Relaxed structures: Pt3Sn(111) on MgO(110) (rock salt structure)

The metal film is strained to fit the substrate, and the learned potential PET-MAD placed it. DFT then relaxed the substrate's upper half and the film's two nearest planes, with the rest of the film rigid.

The interface (72 Mg, 72 O, 60 Pt and 20 Sn atoms), relaxed in r2SCAN+rVV10:
224
Lattice="-5.9329 8.3904 0 -8.8994 -12.5857 0 0 0 27.5745" pbc="T T F"
O -8.902 -10.486 5.5
O -11.869 -6.29 5.5
O -8.902 -6.29 5.5
O -5.936 -6.29 5.5
O -11.869 -2.095 5.5
O -8.902 -2.095 5.5
O -5.936 -2.095 5.5
O -2.969 -2.095 5.5
O -8.902 2.1 5.5
O -5.936 2.1 5.5
O -2.969 2.1 5.5
O -5.936 6.295 5.5
Mg -8.902 -8.391 5.569
Mg -5.935 -8.391 5.569
Mg -11.868 -4.196 5.569
Mg -8.902 -4.196 5.569
Mg -5.935 -4.196 5.569
Mg -2.969 -4.196 5.569
Mg -8.902 0 5.569
Mg -5.935 0 5.569
Mg -2.969 0 5.569
Mg -0.003 0 5.569
Mg -5.935 4.195 5.569
Mg -2.969 4.195 5.569
Mg -7.417 -10.488 6.87
O -10.385 -8.39 6.916
O -7.418 -8.39 6.916
Mg -10.384 -6.293 6.87
Mg -7.417 -6.293 6.87
Mg -4.451 -6.293 6.87
O -13.351 -4.195 6.916
O -10.385 -4.195 6.916
O -7.418 -4.195 6.916
O -4.452 -4.195 6.916
Mg -10.384 -2.098 6.87
Mg -7.417 -2.098 6.87
Mg -4.451 -2.098 6.87
Mg -1.484 -2.098 6.87
O -10.385 0 6.916
O -7.418 0 6.916
O -4.452 0 6.916
O -1.485 0 6.916
Mg -7.417 2.097 6.87
Mg -4.451 2.097 6.87
Mg -1.484 2.097 6.87
O -7.418 4.196 6.916
O -4.452 4.196 6.916
Mg -4.451 6.293 6.87
O -8.899 -10.488 8.44
Mg -8.899 -8.39 8.44
Mg -5.933 -8.39 8.44
O -11.866 -6.293 8.44
O -8.899 -6.293 8.44
O -5.933 -6.293 8.44
Mg -11.866 -4.195 8.44
Mg -8.899 -4.195 8.44
Mg -5.933 -4.195 8.44
Mg -2.966 -4.195 8.44
O -11.866 -2.098 8.44
O -8.899 -2.098 8.44
O -5.933 -2.098 8.44
O -2.967 -2.098 8.44
Mg -8.899 0 8.44
Mg -5.933 0 8.44
Mg -2.967 0 8.44
Mg 0 0 8.44
O -8.899 2.098 8.44
O -5.933 2.098 8.44
O -2.967 2.098 8.44
Mg -5.933 4.195 8.44
Mg -2.967 4.195 8.44
O -5.933 6.293 8.44
Mg -10.384 -10.479 9.871
O -10.385 -8.385 9.888
O -7.404 -8.391 9.9
Mg -10.381 -6.3 9.861
Mg -7.412 -6.3 9.895
Mg -4.449 -6.292 9.895
O -13.347 -4.187 9.873
O -10.373 -4.204 9.9
O -7.413 -4.192 9.918
O -4.45 -4.196 9.919
Mg -13.348 -2.099 9.87
Mg -10.381 -2.104 9.888
Mg -7.416 -2.099 9.89
Mg -4.444 -2.099 9.904
Mg -1.487 -2.082 9.901
O -10.381 -0.001 9.909
O -7.418 -0.012 9.92
O -4.458 -0.001 9.915
O -1.493 0.012 9.87
Mg -7.418 2.095 9.897
Mg -4.462 2.105 9.886
O -7.422 4.199 9.907
O -4.469 4.203 9.903
Mg -4.463 6.305 9.885
Mg -8.906 -12.541 11.401
O -8.9 -10.462 11.368
Mg -11.871 -8.372 11.397
Mg -8.884 -8.408 11.42
O -11.894 -6.298 11.358
O -8.878 -6.316 11.398
O -5.943 -6.288 11.431
Mg -11.855 -4.214 11.394
Mg -8.882 -4.225 11.411
Mg -5.947 -4.203 11.447
O -11.825 -2.115 11.399
O -8.922 -2.114 11.424
O -2.97 -2.082 11.429
Mg -11.866 -0.002 11.411
Mg -8.921 -0.014 11.435
Mg -5.928 -0.024 11.439
Mg -2.96 0.043 11.393
O -8.891 2.085 11.407
O -5.946 2.079 11.416
O -3.011 2.142 11.38
Mg -8.887 4.207 11.429
Mg -5.962 4.241 11.402
O -5.962 6.33 11.421
O -5.917 -2.108 11.45
Mg -10.458 -6.394 12.702
O -13.319 -4.156 12.721
Mg -13.336 -2.161 12.74
O -1.49 0.141 12.727
O -7.387 -8.479 12.793
O -10.353 -8.378 12.789
Mg -13.381 -6.173 12.833
Mg -4.413 -6.213 12.815
O -10.318 -4.32 12.794
O -4.474 -4.211 12.817
Mg -10.403 -2.15 12.836
Mg -7.438 -2.111 12.796
O -7.433 -0.093 12.831
O -4.43 0.007 12.823
O -10.429 0.052 12.81
Mg -7.41 1.972 12.83
Mg -4.482 2.202 12.806
Mg -1.535 2.159 12.766
O -7.406 4.17 12.777
O -4.472 4.237 12.752
Mg -7.435 -6.337 12.857
O -7.428 -4.174 12.858
Mg -4.409 -2.184 12.87
Mg -1.508 -1.826 12.873
Sn -7.311 4.33 14.814
Pt -4.609 4.296 14.847
Sn -9.891 -4.681 14.894
Sn -4.028 0.192 14.857
Sn -10.723 0.279 14.93
Pt -7.457 -9.047 14.964
Pt -9.535 -7.38 14.982
Pt -7.416 -3.58 15.04
Pt -4.657 -4.369 15.074
Pt -7.662 -0.53 15.051
Pt -12.053 -6.197 15.198
Pt -12.506 -3.449 15.162
Pt -8.694 2.026 15.175
Pt -2.731 2.443 15.213
Sn -9.216 -11.277 15.312
Pt -3.036 -2.146 15.303
Pt -5.977 1.924 15.296
Pt -5.922 6.782 15.306
Pt -6.804 -6.362 15.385
Pt -9.934 -2.146 15.422
Sn -11.114 -8.143 17.315
Pt -6.785 -1.982 17.291
Pt -8.65 -9.449 17.397
Pt -8.792 -6.516 17.409
Sn -6.403 -4.722 17.404
Sn -11.826 -2.348 17.437
Pt -9.356 -0.467 17.405
Pt -4.4 -0.46 17.398
Pt -7.257 3.69 17.421
Pt -4.848 5.324 17.363
Pt -6.181 -8.029 17.467
Pt -14.133 -4.137 17.459
Pt -9.038 -3.722 17.482
Pt -4.06 -3.256 17.516
Sn -1.623 -1.571 17.51
Sn -6.99 0.826 17.477
Pt -1.971 1.243 17.503
Pt -9.916 2.336 17.474
Pt -4.48 2.608 17.481
Pt -11.472 -5.218 17.55
Pt -10.179 -9.669 19.679
Sn -7.806 -7.991 19.679
Pt -10.476 -6.733 19.679
Pt -5.433 -6.313 19.679
Sn -13.145 -5.474 19.679
Pt -8.102 -5.055 19.679
Pt -10.772 -3.796 19.679
Pt -5.729 -3.377 19.679
Pt -13.442 -2.538 19.679
Sn -8.399 -2.118 19.679
Pt -3.356 -1.698 19.679
Pt -11.069 -0.86 19.679
Pt -6.026 -0.44 19.679
Pt -0.983 -0.02 19.679
Pt -8.696 0.819 19.679
Sn -3.653 1.238 19.679
Pt -6.323 2.497 19.679
Sn -8.992 3.755 19.679
Pt -3.949 4.175 19.679
Pt -6.619 5.433 19.679
Sn -9.19 -11.068 21.994
Pt -6.817 -9.39 21.994
Pt -9.487 -8.131 21.994
Pt -12.157 -6.873 21.994
Pt -7.114 -6.453 21.993
Sn -9.783 -5.195 21.994
Pt -4.74 -4.775 21.994
Pt -12.453 -3.936 21.993
Pt -7.41 -3.516 21.994
Pt -2.367 -3.097 21.993
Pt -10.08 -2.258 21.994
Sn -5.037 -1.838 21.994
Pt -7.707 -0.58 21.993
Pt -2.664 -0.16 21.994
Sn -10.377 0.679 21.994
Pt -5.334 1.098 21.994
Pt -8.004 2.357 21.994
Pt -2.961 2.776 21.993
Sn -5.63 4.035 21.994
Pt -5.927 6.972 21.994

The strained film alone (60 Pt and 20 Sn atoms), relaxed in r2SCAN+rVV10:
80
Lattice="-5.9329 8.3904 0 -8.8994 -12.5857 0 0 0 27.5745" pbc="T T F"
Sn -7.497 4.685 14.654
Sn -10.587 0.449 14.987
Sn -3.828 0.649 15.034
Pt -8.707 2.288 15.014
Sn -8.984 -11.143 15.113
Sn -9.637 -5.109 15.062
Pt -9.23 -7.946 15.241
Pt -4.967 4.173 15.219
Pt -6.876 -9.457 15.298
Pt -11.774 -6.791 15.253
Pt -6.954 -6.343 15.299
Pt -4.897 -4.455 15.345
Pt -12.329 -3.951 15.283
Pt -7.517 -3.469 15.298
Pt -10.132 -2.268 15.306
Pt -3.404 -1.971 15.321
Pt -7.87 -0.48 15.343
Pt -6.16 1.808 15.304
Pt -2.437 2.921 15.252
Pt -5.604 6.903 15.306
Sn -1.609 -1.609 17.323
Pt -7.178 3.865 17.327
Pt -6.092 -7.823 17.449
Pt -14.162 -4.051 17.444
Pt -6.715 -1.949 17.421
Pt -4.399 -0.435 17.419
Pt -1.971 1.169 17.402
Pt -8.578 -9.527 17.47
Sn -11.133 -8.24 17.48
Pt -8.75 -6.536 17.478
Pt -11.418 -5.316 17.498
Sn -6.415 -4.852 17.471
Pt -9.096 -3.638 17.501
Sn -11.789 -2.393 17.467
Pt -9.467 -0.694 17.495
Sn -7.044 0.89 17.529
Pt -9.66 2.263 17.494
Pt -4.511 2.57 17.464
Pt -4.862 5.558 17.54
Pt -3.996 -3.237 17.557
Pt -10.179 -9.669 19.679
Sn -7.806 -7.991 19.679
Pt -10.476 -6.733 19.679
Pt -5.433 -6.313 19.679
Sn -13.145 -5.474 19.679
Pt -8.102 -5.055 19.679
Pt -10.772 -3.796 19.679
Pt -5.729 -3.377 19.679
Pt -13.442 -2.538 19.679
Sn -8.399 -2.118 19.679
Pt -3.356 -1.698 19.679
Pt -11.069 -0.86 19.679
Pt -6.026 -0.44 19.679
Pt -0.983 -0.02 19.679
Pt -8.696 0.819 19.679
Sn -3.653 1.238 19.679
Pt -6.323 2.497 19.679
Sn -8.992 3.755 19.679
Pt -3.949 4.175 19.679
Pt -6.619 5.433 19.679
Sn -9.19 -11.068 21.994
Pt -6.817 -9.39 21.994
Pt -9.487 -8.131 21.994
Pt -12.157 -6.873 21.994
Pt -7.114 -6.453 21.993
Sn -9.783 -5.195 21.994
Pt -4.74 -4.775 21.994
Pt -12.453 -3.936 21.993
Pt -7.41 -3.516 21.994
Pt -2.367 -3.097 21.993
Pt -10.08 -2.258 21.994
Sn -5.037 -1.838 21.994
Pt -7.707 -0.58 21.993
Pt -2.664 -0.16 21.994
Sn -10.377 0.679 21.994
Pt -5.334 1.098 21.994
Pt -8.004 2.357 21.994
Pt -2.961 2.776 21.993
Sn -5.63 4.035 21.994
Pt -5.927 6.972 21.994

The substrate's slab alone (72 Mg and 72 O atoms), relaxed in r2SCAN+rVV10:
144
Lattice="-5.9329 8.3904 0 -8.8994 -12.5857 0 0 0 27.5745" pbc="T T F"
O -8.902 -10.486 5.5
O -11.869 -6.29 5.5
O -8.902 -6.29 5.5
O -5.936 -6.29 5.5
O -11.869 -2.095 5.5
O -8.902 -2.095 5.5
O -5.936 -2.095 5.5
O -2.969 -2.095 5.5
O -8.902 2.1 5.5
O -5.936 2.1 5.5
O -2.969 2.1 5.5
O -5.936 6.295 5.5
Mg -8.902 -8.391 5.569
Mg -5.935 -8.391 5.569
Mg -11.868 -4.196 5.569
Mg -8.902 -4.196 5.569
Mg -5.935 -4.196 5.569
Mg -2.969 -4.196 5.569
Mg -8.902 0 5.569
Mg -5.935 0 5.569
Mg -2.969 0 5.569
Mg -0.003 0 5.569
Mg -5.935 4.195 5.569
Mg -2.969 4.195 5.569
Mg -7.417 -10.488 6.87
O -10.385 -8.39 6.916
O -7.418 -8.39 6.916
Mg -10.384 -6.293 6.87
Mg -7.417 -6.293 6.87
Mg -4.451 -6.293 6.87
O -13.351 -4.195 6.916
O -10.385 -4.195 6.916
O -7.418 -4.195 6.916
O -4.452 -4.195 6.916
Mg -10.384 -2.098 6.87
Mg -7.417 -2.098 6.87
Mg -4.451 -2.098 6.87
Mg -1.484 -2.098 6.87
O -10.385 0 6.916
O -7.418 0 6.916
O -4.452 0 6.916
O -1.485 0 6.916
Mg -7.417 2.097 6.87
Mg -4.451 2.097 6.87
Mg -1.484 2.097 6.87
O -7.418 4.196 6.916
O -4.452 4.196 6.916
Mg -4.451 6.293 6.87
O -8.899 -10.488 8.44
Mg -8.899 -8.39 8.44
Mg -5.933 -8.39 8.44
O -11.866 -6.293 8.44
O -8.899 -6.293 8.44
O -5.933 -6.293 8.44
Mg -11.866 -4.195 8.44
Mg -8.899 -4.195 8.44
Mg -5.933 -4.195 8.44
Mg -2.966 -4.195 8.44
O -11.866 -2.098 8.44
O -8.899 -2.098 8.44
O -5.933 -2.098 8.44
O -2.967 -2.098 8.44
Mg -8.899 0 8.44
Mg -5.933 0 8.44
Mg -2.967 0 8.44
Mg 0 0 8.44
O -8.899 2.098 8.44
O -5.933 2.098 8.44
O -2.967 2.098 8.44
Mg -5.933 4.195 8.44
Mg -2.967 4.195 8.44
O -5.933 6.293 8.44
Mg -7.417 -10.488 9.871
O -10.384 -8.391 9.888
O -7.417 -8.39 9.888
Mg -10.384 -6.293 9.871
Mg -7.417 -6.293 9.871
Mg -4.451 -6.293 9.871
O -13.35 -4.195 9.888
O -10.384 -4.195 9.888
O -7.417 -4.195 9.888
O -4.451 -4.195 9.888
Mg -10.384 -2.098 9.871
Mg -7.417 -2.098 9.871
Mg -4.451 -2.098 9.871
Mg -1.484 -2.098 9.871
O -10.384 0 9.888
O -7.417 0 9.888
O -4.451 0 9.888
O -1.484 0 9.888
Mg -7.417 2.098 9.871
Mg -4.451 2.098 9.871
Mg -1.484 2.098 9.871
O -7.417 4.195 9.888
O -4.451 4.195 9.888
Mg -4.451 6.293 9.871
O -8.901 -10.488 11.402
O -11.868 -6.293 11.402
O -8.901 -6.293 11.402
O -5.935 -6.293 11.402
O -11.868 -2.098 11.402
O -8.901 -2.098 11.402
O -5.935 -2.098 11.402
O -2.968 -2.098 11.402
O -8.901 2.097 11.402
O -5.935 2.097 11.402
O -2.968 2.097 11.402
O -5.935 6.293 11.402
Mg -8.901 -8.39 11.456
Mg -5.935 -8.39 11.456
Mg -11.868 -4.195 11.456
Mg -8.901 -4.195 11.456
Mg -5.935 -4.195 11.456
Mg -2.968 -4.195 11.456
Mg -8.901 0 11.456
Mg -5.935 0 11.456
Mg -2.968 0 11.456
Mg -0.002 0 11.456
Mg -5.935 4.195 11.456
Mg -2.968 4.195 11.456
Mg -7.418 -10.488 12.739
Mg -10.385 -6.293 12.739
Mg -7.418 -6.293 12.739
Mg -4.452 -6.293 12.739
Mg -10.385 -2.098 12.739
Mg -7.418 -2.098 12.739
Mg -4.452 -2.098 12.739
Mg -1.485 -2.098 12.739
Mg -7.418 2.098 12.739
Mg -4.452 2.098 12.739
Mg -1.485 2.098 12.739
Mg -4.452 6.293 12.739
O -10.385 -8.39 12.82
O -7.418 -8.39 12.82
O -13.351 -4.195 12.82
O -10.385 -4.195 12.82
O -7.418 -4.195 12.82
O -4.452 -4.195 12.82
O -10.385 0 12.82
O -7.418 0 12.82
O -4.452 0 12.82
O -1.485 0 12.82
O -7.418 4.195 12.82
O -4.452 4.195 12.82

The strained film alone (60 Pt and 20 Sn atoms), relaxed in r2SCAN+rVV10:
80
Lattice="-5.9329 8.3904 0 -8.8994 -12.5857 0 0 0 27.5745" pbc="T T F"
Sn -9.549 -10.034 15.217
Sn -4.802 -6.679 15.218
Sn -10.142 -4.161 15.218
Sn -5.396 -0.805 15.218
Sn -5.99 5.069 15.217
Pt -7.163 -8.386 15.395
Pt -9.862 -7.097 15.401
Pt -12.504 -5.869 15.395
Pt -7.456 -5.41 15.401
Pt -5.115 -3.744 15.402
Pt -12.793 -2.894 15.4
Pt -7.755 -2.512 15.395
Pt -2.71 -2.054 15.4
Pt -10.454 -1.226 15.401
Pt -0.37 -0.384 15.402
Pt -8.049 0.463 15.401
Pt -3.011 0.845 15.395
Pt -5.708 2.132 15.402
Pt -8.349 3.362 15.395
Pt -3.301 3.819 15.399
Sn -11.535 -7.226 17.544
Sn -6.789 -3.871 17.545
Sn -12.128 -1.353 17.545
Sn -2.043 -0.513 17.545
Sn -7.381 2.003 17.545
Pt -8.575 -11.4 17.572
Pt -8.869 -8.493 17.573
Pt -6.478 -6.812 17.572
Pt -9.168 -5.533 17.574
Pt -4.121 -5.139 17.573
Pt -11.819 -4.295 17.572
Pt -9.461 -2.622 17.573
Pt -4.422 -2.177 17.573
Pt -7.072 -0.938 17.572
Pt -9.761 0.34 17.574
Pt -4.715 0.736 17.573
Pt -2.327 2.419 17.573
Pt -5.015 3.703 17.572
Pt -7.666 4.936 17.572
Pt -5.309 6.612 17.574
Pt -7.888 -9.864 19.78
Pt -10.558 -8.606 19.78
Sn -8.185 -6.927 19.78
Pt -10.855 -5.669 19.78
Pt -5.812 -5.249 19.78
Sn -13.525 -4.41 19.78
Pt -8.482 -3.991 19.78
Sn -3.439 -3.571 19.78
Pt -11.151 -2.732 19.78
Pt -6.108 -2.313 19.78
Sn -8.778 -1.054 19.78
Pt -3.735 -0.635 19.78
Pt -11.448 0.204 19.78
Pt -6.405 0.624 19.78
Pt -1.362 1.043 19.78
Pt -9.075 1.882 19.78
Sn -4.032 2.302 19.78
Pt -6.702 3.56 19.78
Pt -4.328 5.239 19.78
Pt -6.998 6.497 19.78
Sn -9.569 -10.004 22.095
Pt -7.196 -8.326 22.095
Pt -9.866 -7.067 22.095
Sn -4.823 -6.648 22.095
Pt -12.536 -5.809 22.095
Pt -7.493 -5.389 22.095
Sn -10.162 -4.131 22.095
Pt -5.12 -3.711 22.095
Pt -12.832 -2.872 22.095
Pt -7.789 -2.453 22.095
Pt -2.746 -2.033 22.095
Pt -10.459 -1.194 22.095
Sn -5.416 -0.775 22.095
Pt -0.373 -0.355 22.095
Pt -8.086 0.484 22.095
Pt -3.043 0.903 22.095
Pt -5.713 2.162 22.095
Pt -8.383 3.421 22.095
Pt -3.34 3.84 22.095
Sn -6.009 5.099 22.095
